Relaxed structures: K0.5Na0.5TaO3/BiScO3 on BiScO3(001)

Each layer is strained to the substrate's lattice, and an alloy is one ordered cell. In a superlattice, the layers' middles were held while the interfaces relaxed.

Bulk K0.5Na0.5TaO3, strained in its (001) plane, started from a⁻a⁻c⁻ tilts (K0.5Na0.5TaO3), relaxed in r2SCAN:
{"group": "Pmma", "cell": {"a": 7.893, "b": 5.697, "c": 5.697}, "sites": [["K", "2e", 0.25, 0, 0.5], ["Na", "2f", 0.25, 0.5, 0.0001], ["O", "2e", 0.25, 0, 0], ["O", "2f", 0.25, 0.5, 0.5], ["O", "8l", 0, 0.2521, 0.7521], ["Ta", "2a", 0, 0, 0], ["Ta", "2d", 0, 0.5, 0.5]]}

A superlattice of the two layers (11 Bi, 7 K, 6 Na, 72 O, 11 Sc and 13 Ta atoms), relaxed in r2SCAN:
120
Lattice="5.697 0 0 0 5.697 0 0 0 47.7745" pbc="T T T"
O 4.013 1.35 0.427
O 4.421 4.063 0.449
O 0.578 0.187 2.029
Bi 5.439 2.588 2.02
O 2.377 3.055 2.011
Bi 2.748 5.361 1.97
O 4.103 1.256 3.49
O 4.622 3.972 3.621
Sc 5.686 0.013 4.021
Sc 2.866 2.841 4.042
O 1.838 4.651 4.397
O 1.137 1.743 4.515
Bi 2.791 0.199 6.049
Bi 0.037 3.037 6.02
O 5.044 5.535 6.039
O 3.515 2.665 6.052
O 1.069 1.757 7.596
O 1.78 4.605 7.596
Sc 0 0 8.044
Sc 2.849 2.849 8.044
O 3.917 1.092 8.492
O 4.628 3.94 8.492
O 0.654 0.177 10.055
Bi 5.654 2.648 10.055
O 2.194 3.025 10.055
Bi 2.892 5.496 10.055
O 3.917 1.092 11.618
O 4.628 3.94 11.618
Sc 0 0 12.066
Sc 2.849 2.849 12.066
O 1.069 1.757 12.514
O 1.78 4.605 12.514
Bi 2.805 0.201 14.077
O 3.503 2.672 14.077
Bi 0.043 3.049 14.077
O 5.043 5.52 14.077
O 1.04 1.781 15.647
O 1.762 4.615 15.647
Sc 2.877 2.866 16.074
Sc 5.678 5.686 16.066
O 3.882 1.076 16.488
O 4.538 4.023 16.564
Bi 2.936 5.496 18.006
O 0.636 0.244 18.059
O 2.272 2.964 18.067
Bi 0.1 2.552 18.186
O 3.965 1.074 19.599
O 4.604 3.907 19.893
Sc 2.916 2.783 20.046
Sc 0.004 5.685 20.092
O 1.014 1.78 20.246
O 1.56 4.389 20.434
Bi 0.465 3.17 21.857
K 2.919 0.061 22.148
O 2.733 2.762 22.198
O 5.562 5.642 22.199
Ta 0.07 0.079 24.12
O 1.381 1.433 24.144
O 1.387 4.264 24.051
O 4.259 1.434 24.209
Ta 2.974 2.885 24.159
O 4.251 4.259 24.184
K 2.855 0.04 26.113
O 2.717 2.856 26.098
Na 0.156 3.064 26.119
O 0.016 5.6 26.105
O 4.267 1.422 28.028
Ta 5.695 0.123 28.054
O 1.389 1.428 28.075
Ta 2.848 2.96 28.068
O 4.266 4.239 28.05
O 1.408 4.251 28.098
K 2.846 0.034 30.032
O 2.851 2.831 30.026
Na 0.011 2.993 30.043
O 5.672 5.656 30.022
Ta 0 0 31.988
O 1.412 1.436 31.985
O 4.285 1.436 31.99
Ta 2.849 2.849 31.988
O 1.412 4.261 31.986
O 4.285 4.261 31.99
O 0.003 0 33.961
K 2.848 0 33.961
Na 0.002 2.85 33.961
O 2.845 2.848 33.961
Ta 0 0 35.934
O 1.412 1.436 35.937
O 4.285 1.436 35.933
Ta 2.849 2.849 35.934
O 1.412 4.261 35.936
O 4.285 4.261 35.932
K 2.849 0 37.908
O 5.694 0 37.908
O 2.852 2.849 37.908
Na 5.695 2.847 37.908
O 1.418 1.453 39.848
O 4.278 1.451 39.895
Ta 2.846 2.743 39.866
O 1.416 4.272 39.861
O 4.292 4.268 39.903
Ta 0.008 5.581 39.893
O 0.069 0.079 41.84
Na 0.016 2.601 41.817
K 2.857 5.635 41.84
O 2.782 2.851 41.85
O 4.297 1.449 43.745
O 4.314 4.249 43.719
Ta 2.877 2.742 43.786
Ta 0.013 5.555 43.848
O 1.447 1.461 43.902
O 1.448 4.265 43.885
Na 5.638 2.614 45.601
K 2.875 0.001 45.733
O 5.562 0.016 45.74
O 3.11 2.875 45.822
O 1.193 1.772 47.561
Ta 2.733 2.827 47.717
O 1.778 4.556 47.735
Sc 0.013 5.655 47.768
